Relaxed structures: amorphous Al59Sr31Si10 oxide

A learned potential made each cell by melting and quenching, and DFT then relaxed it at 0 K.

A cell of the glass, with its volume free (Al24O57Si4Sr13), relaxed in r2SCAN+rVV10:
98
Lattice="11.126 0 0 0 11.126 0 0 0 11.126" pbc="T T T"
Al 5.363 1.894 0.307
Sr 7.424 10.652 0.288
O 0.956 4.792 0.47
Sr 2.359 0.836 0.738
O 5.691 5.195 0.819
O 9.657 3.455 0.873
O 6.912 1.817 1.131
O 1.323 8.409 1.104
Sr 10.291 6.953 1.179
O 4.11 2.434 1.366
Al 8.247 2.822 1.666
Al 0.006 3.932 1.723
Sr 3.163 4.545 1.802
O 0.613 11.052 2.308
O 1.017 2.671 2.386
Al 6.276 5.34 2.437
O 7.049 6.907 2.359
Al 0.876 9.343 2.519
O 7.467 4.091 2.717
O 7.45 9.414 2.813
O 10.915 5.242 2.888
O 10.447 8.73 2.947
O 8.829 2.014 3.119
O 4.624 10.485 3.147
Al 0.903 1.253 3.405
Sr 5.042 1.842 3.466
O 4.951 5.223 3.544
Si 7.43 7.908 3.575
O 2.608 1.025 3.898
O 2.046 9.198 3.851
Al 6.077 9.965 3.923
Sr 9.172 10.953 3.935
Al 8.079 3.216 4.15
O 2.34 4.91 4.117
Al 3.199 10.51 4.139
Al 0.715 5.531 4.327
O 8.705 7.356 4.368
O 6.757 0.296 4.536
Al 10.27 8.088 4.563
O 6.249 8.333 4.664
O 0.027 1.24 4.934
Al 3.829 5.457 4.879
O 0.636 7.195 4.908
O 6.628 2.779 5.054
O 9.11 3.912 5.256
Al 2.325 8.335 5.478
O 3.491 7.004 5.643
Sr 2.01 2.864 5.658
O 10.118 9.426 5.679
O 3.578 9.848 5.734
O 0.343 4.734 5.855
Al 6.887 1.158 6.137
O 4.259 4.212 6.078
O 8.654 0.79 6.406
Al 5.963 3.832 6.358
Al 10.376 1.165 6.535
Si 10.073 4.15 6.472
O 6.795 5.301 6.714
O 3.431 1.445 6.752
O 1.444 8.682 6.957
Al 4.138 11.023 6.975
O 5.896 10.994 6.954
Sr 5.564 7.391 7.054
Al 11.054 9.474 7.14
O 10.555 2.762 7.223
O 6.384 2.465 7.437
O 0.251 0.038 7.601
O 9.509 5.194 7.556
Sr 0.567 6.525 7.737
Sr 7.852 10.17 8.126
Al 7.712 5.397 8.243
O 10.066 8.67 8.351
O 3.416 10.546 8.546
O 7.95 7.173 8.614
Sr 3.307 2.926 8.662
O 1.418 4.57 8.742
Al 1.648 11.074 8.844
Al 7.074 2.476 9.068
O 7.981 3.946 9.248
O 5.912 5.747 9.159
Si 9.281 7.707 9.427
O 5.996 9.308 9.483
O 7.78 0.972 9.553
Sr 10.393 3.652 9.625
O 1.734 1.461 9.675
O 10.184 6.476 9.927
Al 4.499 10.071 9.895
O 5.552 2.945 10.018
O 1.866 7.109 9.995
O 1.271 9.795 10.003
Al 1.904 5.355 10.206
Al 5.247 4.692 10.348
O 3.513 4.75 10.469
Si 2.018 8.547 10.739
O 8.709 8.561 10.707
O 4.874 0.305 10.932
Sr 6.422 7.413 10.85
O 3.594 8.934 10.903

A cell of the glass, with its volume free (Al24O57Si4Sr13), relaxed in r2SCAN+rVV10:
98
Lattice="11.0779 0 0 0 11.0779 0 0 0 11.0779" pbc="T T T"
Sr 5.87 0.673 0.313
O 8.349 9.105 0.334
Sr 7.976 5.195 0.491
Sr 1.365 0.098 0.742
O 5.927 9.049 1.213
Al 4.416 8.164 1.28
O 0.416 8.573 1.334
Al 9.104 10.37 1.324
O 2.139 6.156 1.416
O 4.396 4.124 1.487
O 6.814 2.878 1.555
O 9.592 3.494 1.604
O 8.066 0.619 1.681
Al 8.355 2.277 2.084
Al 1.724 7.744 2.12
Al 3.528 5.486 2.161
O 4.828 6.699 2.219
O 3.038 0.774 2.307
O 3.154 8.908 2.332
O 7.77 6.679 2.444
Al 5.6 3.406 2.623
O 0.475 1.799 2.74
Sr 9.991 7.301 3.045
O 9.474 9.809 2.97
Al 10.518 3.171 3.081
Al 6.274 6.314 3.243
Al 3.461 10.41 3.227
Al 1.918 1.361 3.582
O 6.205 4.627 3.678
O 1.29 7.087 3.703
Sr 6.966 9.194 3.702
O 9.001 2.445 3.805
O 0.011 4.636 3.788
O 3.154 4.873 3.774
O 4.924 2.355 3.909
O 5.038 10.567 3.88
Al 1.471 5.454 4.297
O 2.21 10.866 4.406
Al 3.692 3.431 4.701
Al 9.891 9.852 4.678
Al 5.531 0.875 4.82
O 2.223 2.532 4.811
O 6.154 7.092 4.775
O 7.249 0.636 5.035
O 0.273 9.157 5.22
Al 8.695 1.566 5.306
O 8.76 8.611 5.259
O 9.846 0.252 5.696
Sr 7.614 5 5.721
Al 1.76 9.894 5.774
O 1.772 5.446 6.002
Sr 4.126 6.597 6.078
O 4.213 3.785 6.301
O 2.852 8.662 6.28
O 5.002 0.908 6.482
O 8.762 2.717 6.618
Sr 0.733 7.345 6.845
Al 8.632 8.188 6.966
Sr 1.551 3.325 7.058
Al 4.638 2.402 7.293
O 9.302 6.563 7.266
O 1.209 10.714 7.256
Al 10.558 10.789 7.294
O 7.002 8.351 7.55
O 6.316 5.624 7.766
O 9.703 9.333 7.829
Sr 6.98 10.883 7.821
O 6.093 2.907 8.102
O 10.694 4.161 8.197
O 3.226 2.03 8.259
Al 9.429 2.882 8.274
O 9.962 0.983 8.392
O 4.362 7.232 8.469
Al 9.583 5.473 8.615
Al 6.106 7.25 8.592
Sr 3.35 9.501 8.556
Si 6.567 4.309 8.702
O 8.213 4.289 8.735
O 1.597 7.473 9.074
Al 3.096 6.78 9.702
O 7.791 0.762 9.839
Si 3.039 1.663 9.845
O 6.088 9.763 9.81
Si 9.352 1.025 9.997
O 9.631 2.611 10.114
O 3.145 5.049 10.063
O 3.215 0.1 10.217
O 6.002 4.566 10.193
O 9.888 6.026 10.218
O 6.805 7.286 10.246
Sr 10.62 8.307 10.18
O 1.622 2.178 10.399
O 4.337 2.383 10.539
Al 4.407 4.091 10.769
Sr 0.51 4.21 10.881
O 3.627 7.949 10.886
Si 6.82 8.799 10.887
O 10.121 11.066 11.03

A cell of the glass, with its volume free (Al24O56Si4Sr12), relaxed in r2SCAN+rVV10:
96
Lattice="11.0674 0 0 0 11.0674 0 0 0 11.0674" pbc="T T T"
Al 6 2.18 0.025
Si 0.105 5.461 0.074
Al 7.076 4.921 0.246
O 10.724 7.01 0.215
Al 6.743 8.173 0.152
Al 0.679 10.968 0.281
O 8.357 8.807 0.405
O 6.337 6.495 0.501
Sr 2.011 8.002 0.551
Sr 8.779 0.2 0.895
O 5.003 1.076 0.923
O 5.914 3.69 0.864
O 2.434 10.818 0.923
O 11.034 1.298 1.032
O 11.024 9.505 0.964
Al 3.267 1.373 1.091
Sr 3.311 4.462 1.13
Al 9.82 8.213 1.119
O 8.505 4.896 1.208
O 5.662 9.154 1.21
O 0.03 4.634 1.479
O 2.978 6.554 2.143
Si 9.616 4.28 2.16
O 3.035 2.365 2.516
O 9.387 2.739 2.545
Al 5.679 10.098 2.709
Al 2.501 10.456 2.716
Al 10.849 1.538 2.781
Sr 5.366 6.854 2.823
O 9.494 7.705 2.752
O 7.088 0.132 2.955
O 4.152 10.867 3.086
O 1.23 0.413 3.259
Sr 5.493 2.442 3.289
O 9.692 0.262 3.4
O 2.241 8.89 3.395
O 9.624 5.137 3.596
Al 2.249 7.106 3.64
O 5.126 4.737 3.888
Si 10.031 6.699 3.895
O 0.465 2.665 3.981
O 0.556 6.901 3.954
Al 2.089 2.042 4.074
O 5.835 9.008 4.119
Si 8.265 11.055 4.126
O 6.952 6.618 4.675
Sr 0.149 9.506 4.683
O 8.419 9.567 4.73
O 3.25 6.544 4.905
Al 7.209 8.312 5.005
O 3.012 3.373 5.117
O 7.167 3.471 5.057
Al 3.856 4.937 5.147
Sr 9.631 3.247 5.216
O 8.032 1.034 5.333
Al 6.428 5.059 5.345
O 2.556 0.905 5.38
O 9.481 7.153 5.355
Sr 3.801 9.922 5.439
O 5.158 1.576 5.919
Al 6.8 2.073 6.037
Al 3.487 2.078 6.277
O 5.027 4.926 6.462
Al 8.595 6.835 6.838
O 1.735 9.024 6.824
O 7.348 8.194 6.867
O 7.6 5.377 6.954
O 4.596 9.106 7.577
O 7.346 2.47 7.671
O 9.687 3.812 7.659
O 2.892 2.189 7.905
O 9.866 6.749 8.043
Al 2.955 8.489 7.996
Al 6.321 9.146 7.995
Al 8 4.071 8.113
O 1.186 4.757 8.06
Al 10.6 5.171 8.316
O 6.731 10.79 8.265
O 3.172 6.828 8.429
Sr 5.485 6.065 8.525
Sr 0.096 9.009 8.672
Al 6.841 1.298 8.86
Al 2.44 5.415 9.027
Sr 0.547 2.361 9.213
Al 3.716 2.73 9.298
O 5.256 1.909 9.46
O 3.828 4.448 9.53
O 7.272 4.576 9.601
O 6.214 8.396 9.57
O 2.46 9.147 9.573
O 0.142 0.064 9.701
O 10.415 4.639 10.005
Sr 4.493 10.317 10.141
O 7.504 1.506 10.48
O 2.763 2.242 10.719
O 1.687 5.622 10.683

A cell of the glass, with its volume free (Al24O57Si4Sr13), relaxed in r2SCAN+rVV10:
98
Lattice="11.053 0 0 0 11.053 0 0 0 11.053" pbc="T T T"
Al 1.598 1.611 0.009
Sr 8.611 8.27 0.022
O 2.215 7.141 0.162
Al 4.418 2.172 0.257
O 3.994 9.251 0.395
O 0.124 1.853 0.831
O 2.915 1.941 1.076
O 6.974 4.831 1.067
O 7.065 10.316 1.064
O 5.56 2.278 1.522
O 8.435 2.365 1.719
Al 1.579 6.91 1.725
Al 6.914 3.252 1.815
O 10.823 6.938 1.817
Sr 10.662 3.955 1.911
O 5.247 7.534 2.009
Sr 0.456 10.369 2.006
Al 4.038 8.831 2.075
O 1.762 5.312 2.412
O 8.24 7.188 2.35
O 2.385 8.29 2.617
Al 6.575 10.244 2.747
Si 9.737 7.288 2.995
O 4.752 10.232 2.976
Al 6.587 7.243 3.12
Sr 3.66 1.471 3.305
Al 8.33 1.828 3.369
O 4.177 3.961 3.517
O 10.197 8.765 3.521
O 7.104 3.279 3.638
O 7.596 0.305 3.694
Al 2.609 4.636 3.729
O 1.319 0.57 3.878
O 6.806 8.84 3.892
O 9.849 2.247 4.177
Al 5.728 4.323 4.204
O 6.167 5.991 4.274
O 9.823 6.211 4.25
O 1.554 3.326 4.573
Al 0.478 1.844 4.662
Sr 1.357 7.975 4.816
O 2.427 5.673 5.175
Sr 8.721 9.608 5.25
Sr 5.044 9.772 5.508
O 4.518 1.19 5.662
O 5.619 3.725 5.844
Sr 8.479 3.533 5.937
Al 9.923 6.195 6.016
Al 1.573 4.389 6.083
O 3.026 8.704 6.274
O 0.44 1.622 6.441
Si 5.5 2.218 6.437
O 10.992 4.861 6.416
O 10.483 7.793 6.431
O 7.046 1.709 6.541
Sr 4.348 6.131 6.673
O 9.283 0.199 6.965
O 6.874 10.068 7.021
O 8.571 5.681 7.054
Sr 2.702 1.109 7.418
O 2.617 3.912 7.406
O 6.333 7.46 7.518
Al 7.635 0.469 7.635
Si 10.345 1.279 7.554
Al 2.565 8.767 7.948
O 5.002 2.284 7.985
O 9.458 2.556 7.98
Al 7.209 6.07 8.1
O 5.819 5.014 8.239
Al 10.441 8.143 8.156
Al 7.079 8.848 8.258
O 0.83 9.233 8.412
O 8.799 8.569 8.533
O 2.882 7.161 8.597
O 3.403 10.116 8.653
O 11.007 0.703 8.905
Sr 10.477 4.567 8.865
Al 5.686 3.506 9.047
Al 2.735 3.721 9.182
O 11.009 6.889 9.215
O 7.399 0.408 9.359
O 2.127 2.142 9.493
Al 1.62 6.576 9.717
O 1.625 4.845 9.833
O 7.689 6.074 9.84
O 6.338 9.008 9.839
Al 0.408 10.32 9.778
O 7.183 3.39 9.952
O 4.302 3.586 10.154
Al 3.49 10.453 10.358
O 4.814 0.594 10.521
Al 6.341 10.642 10.544
Sr 9.128 1.543 10.626
Sr 4.794 7.123 10.603
Si 7.828 4.699 10.74
O 1.797 10.86 10.78
O 9.38 4.353 10.971
O 10.282 9.931 10.955

A cell of the glass, with its volume free (Al24O56Si4Sr12), relaxed in r2SCAN+rVV10:
96
Lattice="10.929 0 0 0 10.929 0 0 0 10.929" pbc="T T T"
Si 7.822 5.327 0.053
O 0.538 1.291 0.167
O 4.777 4.365 0.201
Sr 3.787 7.954 0.186
O 6.94 0.448 0.346
Al 2.674 4.496 0.363
O 9.284 4.779 0.424
O 0.807 4.148 0.519
Al 1.443 10.805 0.826
Si 10.747 5.381 0.892
O 8.119 8.556 1.034
O 0.698 9.242 1.005
Sr 4.548 0.977 1.175
O 2.859 2.96 1.257
O 2.685 6.004 1.278
O 5.54 9.354 1.344
Al 1.179 2.421 1.431
O 6.962 5.391 1.421
Al 7.221 10.01 1.407
Al 5.542 4.406 1.843
Sr 8.535 1.995 2.086
O 1.826 0.717 2.297
O 5.911 2.779 2.461
O 10.612 5.664 2.486
O 0.056 2.802 2.747
O 3.527 8.137 2.722
O 8.038 10.722 2.744
Al 3.131 6.431 2.898
O 4.632 5.386 2.988
Sr 8.422 7.011 3.048
Al 5.052 8.954 2.961
Sr 1.101 8.848 3.538
Al 10.412 4.236 3.598
O 5.051 10.488 3.742
O 8.694 4.057 3.806
O 6.285 8.109 3.878
Al 5.936 2.241 4.17
Sr 2.057 2.057 4.332
O 2.015 6.596 4.281
Al 4.576 4.852 4.689
O 9.797 8.277 4.653
O 3.041 4.128 4.77
Sr 7.53 10.14 4.913
O 7.354 1.633 4.977
O 4.46 1.696 4.987
O 5.967 3.86 4.97
O 0.308 4.296 5.121
Al 7.687 4.355 5.202
O 7.46 6.105 5.219
Al 1.774 5.182 5.325
Al 6.107 7.185 5.336
Al 4.382 10.897 5.282
O 2.773 10.204 5.435
O 4.606 6.346 5.542
O 0.804 1.204 6.227
Si 10.077 8.344 6.262
O 0.706 8.956 6.36
Al 1.434 10.524 6.535
Sr 9.355 1.932 6.67
O 5.435 10.591 6.665
O 8.062 3.901 6.839
Sr 3.081 7.771 6.762
O 9.086 9.557 6.812
O 6.201 8.016 6.851
O 2.211 5.504 7.028
Sr 5.786 2.153 7.129
O 9.961 6.995 7.144
O 2.999 2.758 7.563
Sr 7.7 6.132 7.7
Al 1.548 1.854 7.766
Al 5.86 9.374 7.908
O 2.135 0.138 8.087
Al 3.197 4.405 8.066
O 7.649 0.714 8.29
O 4.973 4.467 8.382
Al 8.88 10.192 8.462
O 10.218 0.397 8.618
O 0.303 2.794 8.596
Sr 0.275 5.331 8.597
O 4.297 9.107 8.734
O 7.286 9.204 9.027
Al 2.79 9.914 9.214
O 1.752 8.486 9.41
O 2.554 4.89 9.591
Al 10.386 1.702 9.748
O 5.751 2.261 9.706
O 9.735 8.931 9.65
Si 5.561 3.872 9.774
Al 7.365 1.39 9.896
O 7.105 4.373 9.885
O 7.949 6.649 10.079
Al 8.21 8.34 10.277
O 8.851 2.154 10.43
Al 0.307 8.381 10.438
O 0.05 6.659 10.846
O 2.931 10.547 10.827

A cell of the glass, with its volume free (Al24O57Si4Sr13), relaxed in r2SCAN+rVV10:
98
Lattice="11.1269 0 0 0 11.1269 0 0 0 11.1269" pbc="T T T"
Sr 0.773 5.255 0
Al 2.172 9.113 0
Sr 10.926 0.453 0.292
Al 3.069 0.536 0.491
O 5.637 5.77 0.477
O 7.718 8.042 0.724
O 2.917 3.856 0.839
Si 8.596 9.351 0.889
O 9.127 3.854 1.185
Sr 5.394 8.458 1.204
O 10.465 6.559 1.293
O 7.638 10.574 1.347
Al 7.958 1.149 1.469
O 1.422 8.705 1.53
O 3.969 10.546 1.461
O 1.952 1.358 1.561
O 6.48 2.038 1.663
Sr 8.078 5.968 1.699
Al 10.978 7.998 2.041
O 9.823 9.339 2.013
Al 2.068 2.986 2.132
O 0.499 3.711 2.261
O 9.513 1.487 2.352
Sr 4.697 4.908 2.504
Al 9.988 3.186 2.579
O 3.494 7.403 2.681
O 5.981 6.952 3.136
Al 3.877 10.748 3.175
Al 6.071 1.791 3.339
Al 2.114 8.344 3.345
O 2.846 3.527 3.649
O 4.393 1.226 3.743
O 0.461 7.721 3.697
O 5.025 9.527 3.812
O 2.337 10.141 3.816
O 7.071 0.5 3.942
O 9.66 3.873 4.129
Sr 9.405 10.997 4.091
O 6.232 3.278 4.189
Al 4.557 7.735 4.156
Sr 0.826 5.23 4.296
O 8.428 6.352 4.291
Al 7.043 7.36 4.472
O 7.77 8.983 4.53
Al 6.454 10.162 4.687
Al 3.518 2.407 4.862
O 2.927 7.755 4.984
Al 8.76 4.893 5.204
Al 1.867 10.864 5.393
O 5.658 7.418 5.577
O 2.365 1.38 5.65
Sr 9.905 8.137 5.662
O 0.159 10.623 5.658
Al 6.268 3.21 5.982
O 4.461 3.25 6.102
O 10.031 5.713 6.218
O 7.443 4.503 6.281
O 6.143 10.471 6.351
O 8.96 0.229 6.572
Al 2.468 8.299 6.574
O 1.454 5.185 6.692
O 2.692 10.024 6.705
O 0.818 7.937 6.924
Al 7.314 0.369 7.159
O 6.656 1.987 7.217
Al 10.561 11.079 7.214
Si 0.006 5.289 7.376
Sr 3.7 5.047 7.452
O 3.465 7.544 7.787
Sr 5.833 8.5 7.762
O 10.616 3.849 7.88
O 8.214 8.079 8.138
Sr 2.817 0.771 8.196
O 0.304 1.078 8.254
O 10.387 9.595 8.252
Sr 8.108 5.673 8.355
Al 0.186 8.053 8.529
O 10.846 6.305 8.676
Al 0.362 2.723 8.833
O 7.417 10.761 8.785
O 5.735 6.209 8.909
Al 8.692 9.535 8.969
O 2.053 3.141 9.194
Al 3.073 7.473 9.45
Sr 6.437 1.949 9.775
O 4.841 3.889 9.754
O 1.392 8.041 9.844
O 8.097 3.895 9.899
O 3.358 5.862 10.032
Si 5.022 5.487 10.158
O 3.937 1.504 10.443
O 10.708 2.956 10.428
Al 3.35 3.174 10.4
O 3.774 8.61 10.542
O 9.362 9.695 10.613
O 1.938 10.75 10.595
Si 9.117 3.14 10.844
O 8.601 1.585 10.991
